Relaxed surfaces of In5As3S3 (Pmm2)

Miller indices refer to the conventional cell with roughly a = 4.3 Å, b = 12.7 Å, c = 6.1 Å. A slab's termination, or an adsorbate's site, needn't be the most stable one. Unless it was free, the lattice is the bulk crystal's, which may come from another functional.

A (120) slab with CH3 added as an adsorbate (18 As, 1 C, 3 H, 30 In and 18 S atoms), relaxed in RPBE with the first 45 atoms held:
70
Lattice="12.391 0 0 0 15.4663 0 0 0 25.0516" pbc="T T F"
As 10.261 0.432 5.802
As 8.396 14.177 6.137
As 0.674 12.845 6.473
In 3.275 2.712 6.752
In 0.868 5.015 6.903
S 4.679 11.189 6.967
S 11.434 11.239 7.169
In 9.699 2.443 7.373
S 5.966 7.567 7.395
In 12.354 15.307 7.643
S 1.465 7.595 7.69
In 6.623 15.104 7.927
In 2.884 12.448 8.09
S 10.802 4.551 8.175
In 9.274 12.533 8.181
In 3.845 6.944 8.489
In 5.914 9.742 8.533
S 3.984 4.455 8.833
In 12.373 9.345 8.935
As 1.458 1.882 8.961
As 7.653 1.882 8.961
As 4.578 14.275 9.491
As 10.773 14.275 9.491
As 1.458 11.202 10.02
As 7.653 11.202 10.02
In 6.016 3.68 10.161
In 12.211 3.68 10.161
In 3.055 0.659 10.725
In 9.25 0.659 10.725
S 4.524 8.304 10.666
S 10.719 8.304 10.666
S 1.204 5.35 11.276
S 7.399 5.35 11.276
In 6.183 13.084 11.276
In 12.379 13.084 11.276
In 3.055 10.042 11.826
In 9.25 10.042 11.826
S 4.524 2.397 11.885
S 10.719 2.397 11.885
In 6.016 7.021 12.39
In 12.211 7.021 12.39
As 1.458 14.965 12.531
As 7.653 14.965 12.531
As 4.578 11.892 13.061
As 10.773 11.892 13.061
In 6.227 1.43 13.627
As 1.386 8.792 13.597
S 10.145 6.297 13.71
As 7.611 8.857 13.772
In 12.166 1.053 13.976
In 10.063 3.81 14.07
In 9.273 13.847 14.327
S 4.601 6.126 14.391
In 3.034 13.583 14.395
In 0.348 10.994 14.709
S 7.699 3.171 14.898
In 5.903 10.661 14.96
S 12.222 3.225 15.12
In 3.378 8.159 15.202
S 5.256 14.875 15.434
S 10.857 15.168 15.612
In 7.066 5.754 15.698
As 6.885 13.237 15.763
In 9.506 7.938 15.896
As 2.144 11.953 16.464
As 3.922 10.179 16.833
C 7.125 13.455 17.733
H 7.516 14.456 17.943
H 7.848 12.692 18.053
H 6.167 13.301 18.24

A (120) slab with CH3 added as an adsorbate (18 As, 1 C, 3 H, 30 In and 18 S atoms), relaxed in RPBE with the first 45 atoms held:
70
Lattice="12.391 0 0 0 15.4663 0 0 0 25.0516" pbc="T T F"
As 10.261 0.432 5.802
As 8.396 14.177 6.137
As 0.674 12.845 6.473
In 3.275 2.712 6.752
In 0.868 5.015 6.903
S 4.679 11.189 6.967
S 11.434 11.239 7.169
In 9.699 2.443 7.373
S 5.966 7.567 7.395
In 12.354 15.307 7.643
S 1.465 7.595 7.69
In 6.623 15.104 7.927
In 2.884 12.448 8.09
S 10.802 4.551 8.175
In 9.274 12.533 8.181
In 3.845 6.944 8.489
In 5.914 9.742 8.533
S 3.984 4.455 8.833
In 12.373 9.345 8.935
As 1.458 1.882 8.961
As 7.653 1.882 8.961
As 4.578 14.275 9.491
As 10.773 14.275 9.491
As 1.458 11.202 10.02
As 7.653 11.202 10.02
In 6.016 3.68 10.161
In 12.211 3.68 10.161
In 3.055 0.659 10.725
In 9.25 0.659 10.725
S 4.524 8.304 10.666
S 10.719 8.304 10.666
S 1.204 5.35 11.276
S 7.399 5.35 11.276
In 6.183 13.084 11.276
In 12.379 13.084 11.276
In 3.055 10.042 11.826
In 9.25 10.042 11.826
S 4.524 2.397 11.885
S 10.719 2.397 11.885
In 6.016 7.021 12.39
In 12.211 7.021 12.39
As 1.458 14.965 12.531
As 7.653 14.965 12.531
As 4.578 11.892 13.061
As 10.773 11.892 13.061
In 6.155 1.357 13.65
As 1.413 8.77 13.606
S 10.157 6.294 13.723
As 7.582 8.897 13.761
In 12.201 1.127 13.861
In 9.974 3.825 14.035
S 4.603 6.137 14.395
In 8.95 13.542 14.39
In 3.073 13.605 14.408
In 0.377 10.98 14.684
S 7.656 3.145 14.884
In 6.051 10.876 14.999
S 12.038 3.117 15.247
In 3.469 8.234 15.188
S 10.975 14.844 15.465
S 5.242 14.891 15.451
In 7.05 5.762 15.689
In 9.466 8.001 15.867
As 6.853 13.305 16.162
As 2.15 11.966 16.446
H 9.43 0.98 16.52
As 3.981 10.24 16.809
C 10.263 0.353 16.854
H 11.054 0.987 17.27
H 9.917 15.104 17.61

A (120) slab with CH3 added as an adsorbate (18 As, 1 C, 3 H, 30 In and 18 S atoms), relaxed in RPBE with the first 45 atoms held:
70
Lattice="12.391 0 0 0 15.4663 0 0 0 25.0516" pbc="T T F"
As 10.261 0.432 5.802
As 8.396 14.177 6.137
As 0.674 12.845 6.473
In 3.275 2.712 6.752
In 0.868 5.015 6.903
S 4.679 11.189 6.967
S 11.434 11.239 7.169
In 9.699 2.443 7.373
S 5.966 7.567 7.395
In 12.354 15.307 7.643
S 1.465 7.595 7.69
In 6.623 15.104 7.927
In 2.884 12.448 8.09
S 10.802 4.551 8.175
In 9.274 12.533 8.181
In 3.845 6.944 8.489
In 5.914 9.742 8.533
S 3.984 4.455 8.833
In 12.373 9.345 8.935
As 1.458 1.882 8.961
As 7.653 1.882 8.961
As 4.578 14.275 9.491
As 10.773 14.275 9.491
As 1.458 11.202 10.02
As 7.653 11.202 10.02
In 6.016 3.68 10.161
In 12.211 3.68 10.161
In 3.055 0.659 10.725
In 9.25 0.659 10.725
S 4.524 8.304 10.666
S 10.719 8.304 10.666
S 1.204 5.35 11.276
S 7.399 5.35 11.276
In 6.183 13.084 11.276
In 12.379 13.084 11.276
In 3.055 10.042 11.826
In 9.25 10.042 11.826
S 4.524 2.397 11.885
S 10.719 2.397 11.885
In 6.016 7.021 12.39
In 12.211 7.021 12.39
As 1.458 14.965 12.531
As 7.653 14.965 12.531
As 4.578 11.892 13.061
As 10.773 11.892 13.061
In 6.089 1.283 13.627
As 1.41 8.769 13.616
S 10.16 6.21 13.719
As 7.426 9.06 13.684
In 12.116 0.948 14.02
In 10.04 3.706 14.102
S 4.56 6.079 14.36
In 3.04 13.606 14.375
In 9.067 13.722 14.46
In 0.379 11.014 14.659
S 7.64 3.047 14.895
In 5.971 11.032 15.131
S 12.164 3.124 15.185
In 3.457 8.224 15.206
In 8.892 7.684 15.436
S 5.19 14.938 15.447
In 6.92 5.473 15.515
S 10.828 15.021 15.596
As 6.87 13.426 16.179
As 2.13 11.979 16.444
As 3.932 10.229 16.858
H 10.429 9.289 17.074
C 9.996 8.293 17.229
H 10.792 7.562 17.412
H 9.313 8.324 18.085

A (120) slab (18 As, 30 In and 18 S atoms), relaxed in RPBE with the first 45 atoms held:
66
Lattice="12.391 0 0 0 15.4663 0 0 0 25.0516" pbc="T T F"
As 10.261 0.432 5.802
As 8.396 14.177 6.137
As 0.674 12.845 6.473
In 3.275 2.712 6.752
In 0.868 5.015 6.903
S 4.679 11.189 6.967
S 11.434 11.239 7.169
In 9.699 2.443 7.373
S 5.966 7.567 7.395
In 12.354 15.307 7.643
S 1.465 7.595 7.69
In 6.623 15.104 7.927
In 2.884 12.448 8.09
S 10.802 4.551 8.175
In 9.274 12.533 8.181
In 3.845 6.944 8.489
In 5.914 9.742 8.533
S 3.984 4.455 8.833
In 12.373 9.345 8.935
As 1.458 1.882 8.961
As 7.653 1.882 8.961
As 4.578 14.275 9.491
As 10.773 14.275 9.491
As 1.458 11.202 10.02
As 7.653 11.202 10.02
In 6.016 3.68 10.161
In 12.211 3.68 10.161
In 3.055 0.659 10.725
In 9.25 0.659 10.725
S 4.524 8.304 10.666
S 10.719 8.304 10.666
S 1.204 5.35 11.276
S 7.399 5.35 11.276
In 6.183 13.084 11.276
In 12.379 13.084 11.276
In 3.055 10.042 11.826
In 9.25 10.042 11.826
S 4.524 2.397 11.885
S 10.719 2.397 11.885
In 6.016 7.021 12.39
In 12.211 7.021 12.39
As 1.458 14.965 12.531
As 7.653 14.965 12.531
As 4.578 11.892 13.061
As 10.773 11.892 13.061
In 6.182 1.364 13.617
As 1.412 8.773 13.606
S 10.151 6.26 13.694
As 7.581 8.906 13.751
In 12.108 0.968 14.012
In 10.033 3.77 14.059
S 4.593 6.144 14.382
In 3.067 13.631 14.362
In 9.073 13.722 14.467
In 0.41 11.039 14.619
S 7.654 3.125 14.854
In 6.094 10.925 14.994
S 12.164 3.154 15.137
In 3.482 8.249 15.177
S 5.218 14.952 15.379
S 10.843 15.021 15.585
In 7.056 5.719 15.66
In 9.505 7.988 15.814
As 6.856 13.374 16.108
As 2.159 11.999 16.405
As 4.001 10.266 16.77
